Relaxed structures from a DFT study of Al(CH2CHCH2)(N(CH3)2) adsorbed on Al/Ni-terminated NiAl(110)

They can include metastable forms and reference structures, such as a clean host or a free molecule. Learned potentials proposed many of the starting structures, and made any amorphous part.

A slab (Al33C5H11NNi32), relaxed in rev-vdW-DF2 with the first 32 atoms held:
82
Lattice="9.9787 0 0 -3.3262 9.408 0 0 0 25" pbc="T T F"
Ni 0 0 6
Al 2.495 0 6
Ni 4.989 0 6
Al 7.484 0 6
Al -0.832 2.352 6
Ni 1.663 2.352 6
Al 4.158 2.352 6
Ni 6.652 2.352 6
Ni -1.663 4.704 6
Al 0.832 4.704 6
Ni 3.326 4.704 6
Al 5.821 4.704 6
Al -2.495 7.056 6
Ni 0 7.056 6
Al 2.495 7.056 6
Ni 4.989 7.056 6
Al 0.832 1.176 8.037
Ni 3.326 1.176 8.037
Al 5.821 1.176 8.037
Ni 8.316 1.176 8.037
Ni 0 3.528 8.037
Al 2.495 3.528 8.037
Ni 4.989 3.528 8.037
Al 7.484 3.528 8.037
Al -0.832 5.88 8.037
Ni 1.663 5.88 8.037
Al 4.158 5.88 8.037
Ni 6.653 5.88 8.037
Ni -1.663 8.232 8.037
Al 0.832 8.232 8.037
Ni 3.326 8.232 8.037
Al 5.821 8.232 8.037
Ni -0.004 0.01 10.029
Al 2.49 0.004 10.039
Ni 6.66 2.351 10.033
Al 0.82 4.702 10.034
Al 5.814 4.705 10.038
Ni 8.315 4.699 10.029
Ni 0.014 7.065 10.041
Ni 4.984 7.057 10.029
Al 7.472 7.066 10.047
Ni 1.659 9.394 10.046
Al 7.481 0.003 10.063
Al 4.166 2.344 10.058
Al -0.828 2.357 10.071
Ni 1.676 2.391 10.079
Ni 3.293 4.675 10.074
Al 2.501 7.06 10.05
Ni 3.339 1.131 11.955
Ni 8.309 1.174 11.991
Ni 5.028 3.527 11.955
Ni 0.016 3.605 12.028
Ni 1.631 5.857 11.963
Ni 6.615 5.879 11.966
Ni 3.319 8.231 11.986
Ni -1.669 8.259 11.964
Al 0.821 1.197 12.116
Al -0.902 5.92 12.077
Al 4.133 5.881 12.117
Al 5.822 1.174 12.164
Al 7.5 3.534 12.167
Al 5.813 8.236 12.159
Al 0.831 8.198 12.272
Al 2.599 3.448 12.429
Al 0.863 4.847 14
N 2.338 3.667 14.469
H 1.09 1.962 14.743
H 3.701 5.284 14.736
H -0.78 8.414 14.921
C 0.291 8.353 15.128
H 0.858 9.285 15.096
H 2.799 1.718 15.203
C 1.967 2.442 15.205
H 4.359 3.683 15.158
C 3.452 4.313 15.191
C 0.871 7.202 15.544
H -0.87 5.943 15.62
C 0.229 5.882 15.624
H 1.945 7.234 15.77
H 3.179 4.486 16.248
H 1.714 2.683 16.254
H 0.566 5.304 16.5

A slab (Al33C5H11NNi32), relaxed in rev-vdW-DF2 with the first 32 atoms held:
82
Lattice="9.9787 0 0 -3.3262 9.408 0 0 0 25" pbc="T T F"
Ni 0 0 6
Al 2.495 0 6
Ni 4.989 0 6
Al 7.484 0 6
Al -0.832 2.352 6
Ni 1.663 2.352 6
Al 4.158 2.352 6
Ni 6.652 2.352 6
Ni -1.663 4.704 6
Al 0.832 4.704 6
Ni 3.326 4.704 6
Al 5.821 4.704 6
Al -2.495 7.056 6
Ni 0 7.056 6
Al 2.495 7.056 6
Ni 4.989 7.056 6
Al 0.832 1.176 8.037
Ni 3.326 1.176 8.037
Al 5.821 1.176 8.037
Ni 8.316 1.176 8.037
Ni 0 3.528 8.037
Al 2.495 3.528 8.037
Ni 4.989 3.528 8.037
Al 7.484 3.528 8.037
Al -0.832 5.88 8.037
Ni 1.663 5.88 8.037
Al 4.158 5.88 8.037
Ni 6.653 5.88 8.037
Ni -1.663 8.232 8.037
Al 0.832 8.232 8.037
Ni 3.326 8.232 8.037
Al 5.821 8.232 8.037
Ni 0.01 0 10.029
Al -0.827 2.349 10.039
Al 4.159 2.341 10.034
Ni 6.655 2.367 10.039
Ni 8.303 4.697 10.044
Ni -0.003 7.063 10.033
Al 2.498 7.05 10.038
Ni 4.991 7.052 10.029
Ni 1.658 9.406 10.03
Al 4.17 9.4 10.048
Al 2.497 0.005 10.07
Ni 1.695 2.378 10.08
Al 0.82 4.71 10.059
Ni 3.309 4.663 10.075
Al 5.821 4.71 10.053
Al -2.492 7.055 10.064
Ni 3.39 1.215 12.026
Ni 8.343 1.181 11.965
Ni -0.049 3.524 11.955
Ni 4.975 3.485 11.969
Ni 1.649 5.918 11.955
Ni 6.654 5.875 11.987
Ni -1.663 8.226 11.991
Ni 3.337 8.198 11.966
Al 5.882 1.125 12.078
Al 0.854 1.173 12.117
Al 4.167 5.857 12.117
Al -0.835 5.88 12.165
Al 0.831 8.249 12.168
Al 5.827 8.227 12.16
Al 7.452 3.518 12.259
Al 2.384 3.602 12.429
Al 4.262 2.409 14.006
N 2.668 3.429 14.466
H 1.449 1.703 14.741
H 3.768 5.235 14.736
H 8.16 2.072 14.965
C 1.621 2.689 15.199
C 7.732 3.049 15.204
H 0.669 3.246 15.186
H 8.409 3.905 15.196
C 2.925 4.69 15.189
H 2.04 5.35 15.155
H 5.866 1.112 15.604
C 5.428 2.121 15.635
C 6.447 3.183 15.604
H 6.102 4.194 15.859
H 3.174 4.486 16.246
H 1.921 2.532 16.251
H 4.76 2.206 16.509

A slab (Al33C5H11NNi32), relaxed in rev-vdW-DF2 with the first 32 atoms held:
82
Lattice="9.9787 0 0 -3.3262 9.408 0 0 0 25" pbc="T T F"
Ni 0 0 6
Al 2.495 0 6
Ni 4.989 0 6
Al 7.484 0 6
Al -0.832 2.352 6
Ni 1.663 2.352 6
Al 4.158 2.352 6
Ni 6.652 2.352 6
Ni -1.663 4.704 6
Al 0.832 4.704 6
Ni 3.326 4.704 6
Al 5.821 4.704 6
Al -2.495 7.056 6
Ni 0 7.056 6
Al 2.495 7.056 6
Ni 4.989 7.056 6
Al 0.832 1.176 8.037
Ni 3.326 1.176 8.037
Al 5.821 1.176 8.037
Ni 8.316 1.176 8.037
Ni 0 3.528 8.037
Al 2.495 3.528 8.037
Ni 4.989 3.528 8.037
Al 7.484 3.528 8.037
Al -0.832 5.88 8.037
Ni 1.663 5.88 8.037
Al 4.158 5.88 8.037
Ni 6.653 5.88 8.037
Ni -1.663 8.232 8.037
Al 0.832 8.232 8.037
Ni 3.326 8.232 8.037
Al 5.821 8.232 8.037
Al 2.49 0.005 10.043
Al 7.481 0.007 10.036
Ni 1.669 2.351 10.03
Ni 6.637 2.354 10.025
Ni -1.666 4.715 10.027
Al 0.828 4.708 10.032
Ni 3.328 4.693 10.033
Ni 5 7.057 10.03
Ni -3.324 9.404 10.039
Al 4.154 2.346 10.069
Al 9.131 2.36 10.055
Al 5.819 4.706 10.065
Al 2.506 7.048 10.06
Al -2.491 7.059 10.065
Ni 0.016 7.097 10.084
Ni 1.632 9.38 10.082
Ni 3.379 8.24 11.949
Ni 3.264 1.137 12.026
Ni 8.284 1.165 11.977
Ni 4.989 3.532 11.992
Ni -0.003 3.565 11.961
Ni 1.673 5.83 11.952
Ni 6.65 5.88 11.991
Ni -1.645 8.293 12.017
Al 0.771 1.223 12.096
Al 5.794 1.181 12.114
Al 7.479 3.535 12.15
Al -0.843 5.901 12.122
Al 2.497 3.506 12.17
Al 4.158 5.881 12.164
Al 5.846 8.229 12.167
Al 0.951 8.15 12.419
Al -0.841 9.388 14.046
N 0.735 8.315 14.458
H 5.319 0.606 14.73
H -0.418 6.546 14.753
H 8.227 1.489 15.01
H 1.323 6.362 15.095
H 2.773 8.449 15.084
C 0.464 7.052 15.176
C 1.828 9.015 15.163
C 9.055 0.832 15.283
H 0.494 2.375 15.256
C 0.328 1.304 15.436
H 5.491 9.183 15.442
C 1.529 0.499 15.734
H 0.266 7.252 16.244
H -2.051 8.955 16.232
H 1.578 9.142 16.232
H 2.252 1.043 16.366

A slab (Al33C5H11NNi32), relaxed in rev-vdW-DF2 with the first 32 atoms held:
82
Lattice="9.9787 0 0 -3.3262 9.408 0 0 0 25" pbc="T T F"
Ni 0 0 6
Al 2.495 0 6
Ni 4.989 0 6
Al 7.484 0 6
Al -0.832 2.352 6
Ni 1.663 2.352 6
Al 4.158 2.352 6
Ni 6.652 2.352 6
Ni -1.663 4.704 6
Al 0.832 4.704 6
Ni 3.326 4.704 6
Al 5.821 4.704 6
Al -2.495 7.056 6
Ni 0 7.056 6
Al 2.495 7.056 6
Ni 4.989 7.056 6
Al 0.832 1.176 8.037
Ni 3.326 1.176 8.037
Al 5.821 1.176 8.037
Ni 8.316 1.176 8.037
Ni 0 3.528 8.037
Al 2.495 3.528 8.037
Ni 4.989 3.528 8.037
Al 7.484 3.528 8.037
Al -0.832 5.88 8.037
Ni 1.663 5.88 8.037
Al 4.158 5.88 8.037
Ni 6.653 5.88 8.037
Ni -1.663 8.232 8.037
Al 0.832 8.232 8.037
Ni 3.326 8.232 8.037
Al 5.821 8.232 8.037
Ni 9.973 0.001 10.031
Al -0.827 2.348 10.043
Al 4.16 2.345 10.035
Ni 1.66 2.356 10.039
Ni 3.316 4.703 10.03
Ni 0.003 7.045 10.027
Al -2.491 7.052 10.031
Ni 4.988 7.067 10.033
Ni 1.678 9.406 10.025
Al 7.488 0.006 10.069
Ni 6.684 2.38 10.082
Al 0.827 4.7 10.066
Al 5.809 4.712 10.06
Ni 8.3 4.663 10.084
Al 2.497 7.054 10.065
Al -0.815 9.4 10.055
Ni 4.936 3.52 11.948
Ni 3.358 1.188 11.976
Ni 8.376 1.214 12.025
Ni -0.019 3.465 12.019
Ni 1.666 5.88 11.991
Ni 6.643 5.931 11.951
Ni -1.66 8.194 11.961
Ni 3.327 8.228 11.992
Al 0.893 1.129 12.098
Al 5.848 1.171 12.115
Al -0.82 5.859 12.122
Al 0.836 8.225 12.149
Al 2.469 3.531 12.168
Al 4.157 5.879 12.163
Al 5.818 8.254 12.17
Al 7.364 3.611 12.418
Al -0.831 2.364 14.047
N 7.578 3.447 14.457
H 6.31 1.755 14.73
H -1.238 5.21 14.751
H 3.388 0.816 15.014
H 5.539 3.325 15.082
H 7.001 5.404 15.093
C 6.481 2.753 15.162
C 7.856 4.709 15.174
C 2.566 1.479 15.287
H -2.191 9.357 15.255
C 1.31 1.017 15.438
H 2.812 2.533 15.449
C 0.115 1.831 15.736
H 6.729 2.627 16.231
H 0.375 2.78 16.238
H 8.052 4.509 16.242
H 9.364 1.292 16.363

A slab (Al33C5H11NNi32), relaxed in rev-vdW-DF2 with the first 32 atoms held:
82
Lattice="9.9787 0 0 -3.3262 9.408 0 0 0 25" pbc="T T F"
Ni 0 0 6
Al 2.495 0 6
Ni 4.989 0 6
Al 7.484 0 6
Al -0.832 2.352 6
Ni 1.663 2.352 6
Al 4.158 2.352 6
Ni 6.652 2.352 6
Ni -1.663 4.704 6
Al 0.832 4.704 6
Ni 3.326 4.704 6
Al 5.821 4.704 6
Al -2.495 7.056 6
Ni 0 7.056 6
Al 2.495 7.056 6
Ni 4.989 7.056 6
Al 0.832 1.176 8.037
Ni 3.326 1.176 8.037
Al 5.821 1.176 8.037
Ni 8.316 1.176 8.037
Ni 0 3.528 8.037
Al 2.495 3.528 8.037
Ni 4.989 3.528 8.037
Al 7.484 3.528 8.037
Al -0.832 5.88 8.037
Ni 1.663 5.88 8.037
Al 4.158 5.88 8.037
Ni 6.653 5.88 8.037
Ni -1.663 8.232 8.037
Al 0.832 8.232 8.037
Ni 3.326 8.232 8.037
Al 5.821 8.232 8.037
Ni 4.997 0 10.032
Ni 6.65 2.347 10.026
Al 4.15 2.352 10.04
Al 9.134 2.35 10.033
Al 0.843 4.711 10.043
Ni 3.323 4.704 10.031
Al 5.809 4.712 10.045
Ni 4.984 7.066 10.026
Al 7.478 7.06 10.038
Ni 0.01 0.04 10.078
Al 7.489 0.008 10.077
Ni 1.63 2.323 10.073
Ni -1.644 4.716 10.05
Ni -0.008 7.039 10.052
Al 2.492 7.058 10.063
Al -0.824 9.399 10.056
Ni -0.011 3.513 11.949
Ni 3.361 1.171 11.957
Ni 8.34 1.264 12.036
Ni 4.952 3.526 11.966
Ni 1.655 5.875 11.985
Ni 6.649 5.902 11.958
Ni -1.65 8.181 11.953
Ni 3.321 8.227 11.991
Al 2.472 3.523 12.122
Al 7.414 3.561 12.072
Al 5.812 8.245 12.116
Al 5.838 1.18 12.165
Al 4.151 5.883 12.159
Al 0.837 8.232 12.152
Al -0.83 5.84 12.319
Al 0.929 1.081 12.432
Al -0.726 2.583 13.99
N 0.654 1.304 14.483
H 5.929 9.109 14.741
H 2.127 2.818 14.77
H -1.111 7.058 14.777
C -0.752 6.05 14.983
H 2.68 1.167 15.14
H 7.289 5.235 15.067
H 0.324 5.936 15.147
C 0.182 0.111 15.214
C 1.818 1.855 15.205
C -1.624 5.038 15.241
H -2.371 8.732 15.225
C -1.262 3.673 15.621
H 7.903 3.144 16.139
H -0.348 3.639 16.239
H -0.062 0.371 16.261
H 1.574 2.017 16.27
